Relaxed surfaces of PrIrH6 (R-3m)

Miller indices refer to the conventional cell with roughly a = 4.6 Å, c = 11.8 Å. A slab's termination, or an adsorbate's site, needn't be the most stable one. Unless it was free, the lattice is the bulk crystal's, which may come from another functional.

A (01-12) slab (24 H, 4 Ir and 4 Pr atoms), relaxed in r2SCAN:
32
Lattice="4.6198 0 0 0 4.7806 0 0 0 27.6758" pbc="T T F"
H 1.107 4.403 7.708
H 3.513 4.403 7.708
H 0 1.545 8.056
Ir 0 0.084 8.843
Pr 2.31 2.669 9.05
H 0 3.369 9.564
H 1.227 0.556 9.866
H 3.393 0.556 9.866
H 1.088 2.309 11.145
H 3.532 2.309 11.145
H 2.31 4.224 11.523
Pr 0 0.249 12.083
Ir 2.31 2.703 12.186
H 2.31 1.202 12.858
H 1.132 3.074 13.276
H 3.487 3.074 13.276
H 1.178 0.107 14.4
H 3.442 0.107 14.4
H 0 1.979 14.818
Ir 0 0.478 15.49
Pr 2.31 2.932 15.593
H 0 3.737 16.153
H 1.222 0.871 16.53
H 3.398 0.871 16.53
H 1.083 2.625 17.81
H 3.537 2.625 17.81
H 2.31 4.592 18.112
Pr 0 0.511 18.625
Ir 2.31 3.096 18.832
H 2.31 1.635 19.62
H 1.203 3.558 19.967
H 3.417 3.558 19.967
